Relaxed surfaces of ThSiO4 (I41/amd)

Miller indices refer to the conventional cell with roughly a = 7.1 Å, c = 6.3 Å. A slab's termination, or an adsorbate's site, needn't be the most stable one. Unless it was free, the lattice is the bulk crystal's, which may come from another functional.

A (100) slab (24 O, 6 Si and 6 Th atoms), relaxed in r2SCAN:
36
Lattice="6.3279 0 0 0 7.1515 0 0 0 25.2912" pbc="T T F"
O 0.338 1.788 7.899
O 5.99 5.364 7.899
O 4.428 0.546 8.983
Si 5.509 1.788 9.015
O 4.428 3.03 8.983
O 1.9 4.121 8.983
Si 0.819 5.364 9.015
O 1.9 6.606 8.983
Th 2.244 1.788 9.102
Th 4.084 5.364 9.102
O 0.155 1.788 10.37
O 6.173 5.364 10.37
O 2.865 1.788 11.379
O 3.463 5.364 11.379
O 4.958 0.523 12.646
Th 0.74 1.788 12.646
Si 3.914 1.788 12.646
O 4.958 3.052 12.646
O 1.37 4.099 12.646
Si 2.414 5.364 12.646
Th 5.588 5.364 12.646
O 1.37 6.628 12.646
O 2.865 1.788 13.912
O 3.463 5.364 13.912
O 0.155 1.788 14.921
O 6.173 5.364 14.921
Th 2.244 1.788 16.189
Th 4.084 5.364 16.189
O 4.428 0.546 16.308
Si 5.509 1.788 16.276
O 4.428 3.03 16.308
O 1.9 4.121 16.308
Si 0.819 5.364 16.276
O 1.9 6.606 16.308
O 0.338 1.788 17.392
O 5.99 5.364 17.392

A (310) slab (40 O, 10 Si and 10 Th atoms), relaxed in r2SCAN:
60
Lattice="6.3279 0 0 -3.1639 11.3076 0 0 0 28.1872" pbc="T T F"
O 2.639 10.53 7.899
O 1.929 0.442 8.493
Si -2.454 10.765 8.931
O 3.403 6.961 9.029
Th 0.704 10.712 9.074
O -1.468 9.472 9.348
O 1.171 8.511 9.663
Si 2.263 7.341 10.093
O 2.826 3.543 10.154
Th -1.018 7.34 10.172
O 2.917 11.229 10.228
O 1.198 6.145 10.455
O -1.284 5.088 10.772
O 3.393 0.134 11.209
Si 3.98 3.918 11.209
Th 0.918 3.968 11.287
O 3.243 7.758 11.377
O 5.065 2.73 11.556
O 1.335 1.767 12.05
O -0.339 8.08 12.33
Si 2.363 0.554 12.418
Th 5.54 0.573 12.392
O 3.013 4.374 12.485
O -1.851 10.67 12.814
O 1.762 9.673 13.13
O 0.316 4.689 13.446
Si 0.722 8.472 13.529
Th 3.873 8.486 13.539
O 3.427 0.962 13.587
O 1.773 7.276 13.932
O 4.554 6.293 14.255
O -0.263 1.299 14.6
Th 2.454 5.083 14.648
Si -0.722 5.097 14.658
O -0.316 8.88 14.741
O 4.565 3.896 15.057
O 1.851 2.899 15.373
O 3.314 9.196 15.702
Si 0.801 1.708 15.77
Th 3.951 1.688 15.795
O 0.339 5.489 15.857
O 1.829 0.495 16.137
O 1.263 10.839 16.631
O 3.085 5.811 16.81
Th -0.918 9.601 16.901
O -0.229 2.127 16.978
Si 2.348 9.651 16.978
O 1.284 8.481 17.415
O -1.198 7.424 17.733
O 3.411 2.34 17.96
Th 1.018 6.229 18.016
O 3.502 10.026 18.033
Si 4.065 6.228 18.094
O -1.171 5.058 18.524
O 1.468 4.097 18.839
Th -0.704 2.857 19.113
O 2.925 6.608 19.158
Si 2.454 2.804 19.256
O 1.235 1.819 19.694
O 3.689 3.039 20.289
